Relaxed structures: Fm-3m CaS(100) on R-3m CsICl2(12-32)

9 cells of CaS(100) on 2 of CsICl2(12-32), with [013] along [10-1-2]; the film is strained by +1.3% and −3.6% in the plane and +0.6% along its normal. The learned potential PET-MAD placed the film on the substrate, for up to three pairs of terminations. DFT then relaxed up to 6 Å on each side of the interface, with the rest of the substrate held and the rest of the film rigid, and the same atoms of each slab alone.

The interface (63 Ca, 40 Cl, 20 Cs, 20 I and 63 S atoms), relaxed in r2SCAN+rVV10:
206
Lattice="-2.4612 8.5779 0 -14.0945 -8.5779 0 0 0 53.76" pbc="T T F"
Cl -8.747 -3.792 7.406
Cl -2.93 4.786 7.406
I -10.09 -1.761 8.128
I -4.274 6.817 8.128
Cs -14.234 -1.807 8.491
Cs -5.956 -1.807 8.491
Cl -11.431 0.281 8.951
Cl -3.153 0.281 8.951
Cl -13.28 -7.399 9.336
Cl -7.463 1.179 9.336
I -14.607 -5.406 10.17
I -8.79 3.172 10.17
Cs -10.421 -5.397 10.28
Cs -4.604 3.181 10.28
Cl -7.644 -3.369 11.056
Cl -1.827 5.209 11.056
Cl -12.277 -2.513 11.393
Cl -6.461 6.065 11.393
Cs -9.417 -0.416 12.138
Cs -1.139 -0.416 12.138
I -13.538 -0.435 12.213
I -5.26 -0.435 12.213
Cl -12.333 -6.939 13.007
Cl -6.516 1.639 13.007
Cl -11.158 2.466 13.33
Cl -2.88 2.466 13.33
Cs -14.095 -4.044 14.137
I -9.956 -4.044 14.137
Cs -8.278 4.534 14.137
I -4.139 4.534 14.137
Cl -11.214 -1.976 14.944
Cl -5.397 6.602 14.944
Cl -15.856 -1.149 15.266
Cl -7.579 -1.149 15.266
Cs -12.976 0.919 16.073
I -8.837 0.919 16.073
Cs -4.698 0.919 16.073
I -0.559 0.919 16.073
Cl -10.096 2.987 16.88
Cl -1.818 2.987 16.88
Cl -12.277 -4.764 17.203
Cl -6.46 3.814 17.203
I -13.535 -2.696 18.01
Cs -9.396 -2.696 18.01
I -5.257 -2.696 18.01
Cs -3.58 5.882 18.01
Cl -14.794 -0.628 18.817
Cl -6.516 -0.628 18.817
Cl -11.158 0.199 19.139
Cl -2.88 0.199 19.139
Cs -14.094 -6.311 19.946
I -12.417 2.267 19.946
Cs -8.278 2.267 19.946
I -4.139 2.267 19.946
Cl -11.214 -4.243 20.753
Cl -5.397 4.335 20.753
Cl -7.463 -3.434 21.181
Cl -1.708 5.122 21.169
Cs -4.681 -1.406 21.908
I -8.749 -1.319 21.9
Cs -12.982 -1.307 21.975
I -3.032 7.146 22.011
Cl -10.071 0.736 22.577
Cl -1.88 0.609 22.789
Cl -12.443 -6.99 22.975
Cl -6.981 2.558 23.343
Cs -9.634 -4.959 23.768
Cs -3.565 3.464 23.799
I -13.714 -5.048 24.261
Cl -11.108 -2.071 24.85
I -8.483 3.972 24.882
Cl -14.958 -3.339 25.616
Cs -8.356 0.096 25.62
I -12.295 0.023 25.711
I -3.77 -1.164 25.831
Cs -16.422 -0.13 25.83
Cl -5.057 1.014 25.772
Cl -7.753 -3.232 26.187
Cl -4.783 5.335 26.25
Cl -11.095 -6.45 26.408
S -13.674 -5.866 29.149
S -10.792 -2.98 29.138
S -7.94 -0.11 29.074
Ca -10.889 -5.857 29.2
Ca -13.551 -2.998 29.221
Ca -8.019 -3.023 29.158
S -5.263 -2.968 29.199
Ca -5.149 -0.102 29.199
S -2.364 -0.077 29.167
S -10.575 2.688 29.155
S -5.07 2.744 29.206
Ca -4.972 5.594 29.179
S -2.205 5.644 29.174
S -13.492 -0.16 29.256
Ca -10.729 -0.143 29.294
Ca -7.82 2.777 29.29
Ca -2.324 2.77 29.293
Ca -16.204 -0.111 29.475
Ca -13.645 -5.818 32.045
S -10.893 -5.842 32.041
S -13.552 -2.984 32.045
Ca -10.788 -2.99 32.015
S -8.034 -2.977 32.02
Ca -5.273 -2.967 32.024
Ca -7.93 -0.128 32.013
S -5.181 -0.109 32.027
Ca -2.433 -0.12 32.046
Ca -10.597 2.745 32.023
Ca -5.079 2.754 32.039
S -4.972 5.612 32.041
S -16.218 -0.111 32.141
Ca -13.444 -0.124 32.07
S -10.686 -0.124 32.06
S -7.839 2.735 32.06
S -2.313 2.747 32.065
Ca -2.221 5.595 32.05
S -13.652 -5.836 34.895
Ca -10.893 -5.836 34.895
Ca -13.552 -2.976 34.895
S -10.793 -2.977 34.895
Ca -8.034 -2.977 34.895
S -5.275 -2.976 34.895
Ca -16.212 -0.117 34.895
S -13.453 -0.117 34.895
Ca -10.694 -0.117 34.895
S -7.935 -0.117 34.895
Ca -5.175 -0.117 34.895
S -2.416 -0.117 34.895
S -10.595 2.742 34.895
Ca -7.835 2.742 34.895
S -5.076 2.742 34.895
Ca -2.317 2.742 34.895
Ca -4.977 5.601 34.895
S -2.217 5.601 34.895
Ca -13.652 -5.836 37.755
S -10.893 -5.836 37.755
S -13.552 -2.976 37.755
Ca -10.793 -2.977 37.755
S -8.034 -2.977 37.755
Ca -5.275 -2.976 37.755
S -16.212 -0.117 37.755
Ca -13.453 -0.117 37.755
S -10.694 -0.117 37.755
Ca -7.935 -0.117 37.755
S -5.175 -0.117 37.755
Ca -2.416 -0.117 37.755
Ca -10.595 2.742 37.755
S -7.835 2.742 37.755
Ca -5.076 2.742 37.755
S -2.317 2.742 37.755
S -4.977 5.601 37.755
Ca -2.217 5.601 37.755
S -13.652 -5.836 40.615
Ca -10.893 -5.836 40.615
Ca -13.552 -2.976 40.615
S -10.793 -2.977 40.615
Ca -8.034 -2.977 40.615
S -5.275 -2.976 40.615
Ca -16.212 -0.117 40.615
S -13.453 -0.117 40.615
Ca -10.694 -0.117 40.615
S -7.935 -0.117 40.615
Ca -5.175 -0.117 40.615
S -2.416 -0.117 40.615
S -10.595 2.742 40.615
Ca -7.835 2.742 40.615
S -5.076 2.742 40.615
Ca -2.317 2.742 40.615
Ca -4.977 5.601 40.615
S -2.217 5.601 40.615
S -10.892 -5.836 43.447
S -13.552 -2.977 43.447
S -8.033 -2.977 43.447
S -16.212 -0.117 43.447
S -10.693 -0.117 43.447
S -5.175 -0.117 43.447
S -7.835 2.742 43.447
S -2.316 2.742 43.447
S -4.976 5.601 43.447
Ca -13.651 -5.835 43.483
Ca -10.792 -2.976 43.483
Ca -5.274 -2.976 43.483
Ca -13.452 -0.117 43.483
Ca -7.934 -0.117 43.483
Ca -2.415 -0.117 43.483
Ca -10.594 2.742 43.483
Ca -5.075 2.742 43.483
Ca -2.216 5.602 43.483
S -13.649 -5.836 46.335
Ca -10.889 -5.837 46.252
Ca -13.55 -2.978 46.252
S -10.79 -2.977 46.335
Ca -8.031 -2.978 46.252
S -5.271 -2.977 46.335
Ca -16.209 -0.119 46.252
S -13.45 -0.117 46.335
Ca -10.691 -0.119 46.252
S -7.931 -0.118 46.335
Ca -5.172 -0.119 46.252
S -2.413 -0.118 46.335
S -10.591 2.742 46.335
Ca -7.832 2.74 46.252
S -5.073 2.742 46.335
Ca -2.314 2.74 46.252
Ca -4.974 5.6 46.252
S -2.214 5.601 46.335

The strained slab of Fm-3m CaS(100) alone (63 Ca and 63 S atoms), relaxed in r2SCAN+rVV10:
126
Lattice="-2.4612 8.5779 0 -14.0945 -8.5779 0 0 0 30.24" pbc="T T F"
S -13.668 -5.823 6.539
S -10.81 -2.963 6.539
S -5.291 -2.963 6.539
S -13.47 -0.104 6.539
S -7.951 -0.104 6.539
S -2.432 -0.104 6.54
S -10.611 2.755 6.539
S -5.092 2.755 6.539
S -2.234 5.614 6.54
Ca -10.909 -5.823 6.634
Ca -13.569 -2.964 6.634
Ca -8.051 -2.964 6.635
Ca -16.229 -0.105 6.635
Ca -10.71 -0.104 6.634
Ca -5.192 -0.105 6.634
Ca -7.852 2.755 6.634
Ca -2.333 2.754 6.635
Ca -4.993 5.613 6.634
Ca -13.669 -5.823 9.401
S -10.91 -5.822 9.423
S -13.57 -2.963 9.423
Ca -10.81 -2.963 9.401
S -8.051 -2.963 9.423
Ca -5.292 -2.963 9.401
S -16.23 -0.104 9.423
Ca -13.47 -0.104 9.401
S -10.711 -0.104 9.423
Ca -7.952 -0.104 9.401
S -5.193 -0.104 9.423
Ca -2.433 -0.104 9.401
Ca -10.612 2.755 9.401
S -7.853 2.755 9.423
Ca -5.093 2.755 9.401
S -2.334 2.755 9.423
S -4.994 5.615 9.423
Ca -2.234 5.615 9.401
S -13.67 -5.822 12.261
Ca -10.911 -5.822 12.261
Ca -13.571 -2.963 12.261
S -10.811 -2.963 12.261
Ca -8.052 -2.963 12.261
S -5.293 -2.963 12.261
Ca -16.23 -0.103 12.261
S -13.471 -0.103 12.261
Ca -10.712 -0.103 12.261
S -7.953 -0.103 12.261
Ca -5.193 -0.103 12.261
S -2.434 -0.103 12.261
S -10.613 2.756 12.261
Ca -7.853 2.756 12.261
S -5.094 2.756 12.261
Ca -2.335 2.756 12.261
Ca -4.995 5.615 12.261
S -2.235 5.615 12.261
Ca -13.67 -5.822 15.122
S -10.911 -5.822 15.122
S -13.571 -2.963 15.122
Ca -10.811 -2.963 15.122
S -8.052 -2.963 15.122
Ca -5.293 -2.963 15.122
S -16.23 -0.103 15.122
Ca -13.471 -0.103 15.122
S -10.712 -0.103 15.122
Ca -7.953 -0.103 15.122
S -5.193 -0.103 15.122
Ca -2.434 -0.103 15.122
Ca -10.613 2.756 15.122
S -7.853 2.756 15.122
Ca -5.094 2.756 15.122
S -2.335 2.756 15.122
S -4.995 5.615 15.122
Ca -2.235 5.615 15.122
S -13.67 -5.822 17.982
Ca -10.911 -5.822 17.982
Ca -13.571 -2.963 17.982
S -10.811 -2.963 17.982
Ca -8.052 -2.963 17.982
S -5.293 -2.963 17.982
Ca -16.23 -0.103 17.982
S -13.471 -0.103 17.982
Ca -10.712 -0.103 17.982
S -7.953 -0.103 17.982
Ca -5.193 -0.103 17.982
S -2.434 -0.103 17.982
S -10.613 2.756 17.982
Ca -7.853 2.756 17.982
S -5.094 2.756 17.982
Ca -2.335 2.756 17.982
Ca -4.995 5.615 17.982
S -2.235 5.615 17.982
Ca -13.669 -5.822 20.849
S -10.91 -5.822 20.814
S -13.57 -2.963 20.814
Ca -10.81 -2.962 20.849
S -8.051 -2.963 20.814
Ca -5.292 -2.962 20.849
S -16.23 -0.104 20.814
Ca -13.47 -0.103 20.849
S -10.711 -0.104 20.814
Ca -7.952 -0.103 20.849
S -5.193 -0.104 20.814
Ca -2.433 -0.103 20.849
Ca -10.612 2.756 20.849
S -7.853 2.756 20.814
Ca -5.093 2.756 20.849
S -2.334 2.756 20.814
S -4.994 5.615 20.814
Ca -2.234 5.616 20.849
Ca -10.908 -5.824 23.618
Ca -13.568 -2.964 23.618
Ca -8.049 -2.964 23.618
Ca -16.227 -0.105 23.618
Ca -10.709 -0.105 23.618
Ca -5.19 -0.105 23.618
Ca -7.85 2.754 23.618
Ca -2.332 2.754 23.618
Ca -4.992 5.614 23.618
S -13.667 -5.822 23.702
S -10.808 -2.963 23.702
S -5.29 -2.963 23.702
S -13.468 -0.104 23.702
S -7.949 -0.104 23.702
S -2.431 -0.104 23.702
S -10.609 2.756 23.702
S -5.091 2.756 23.702
S -2.232 5.615 23.702
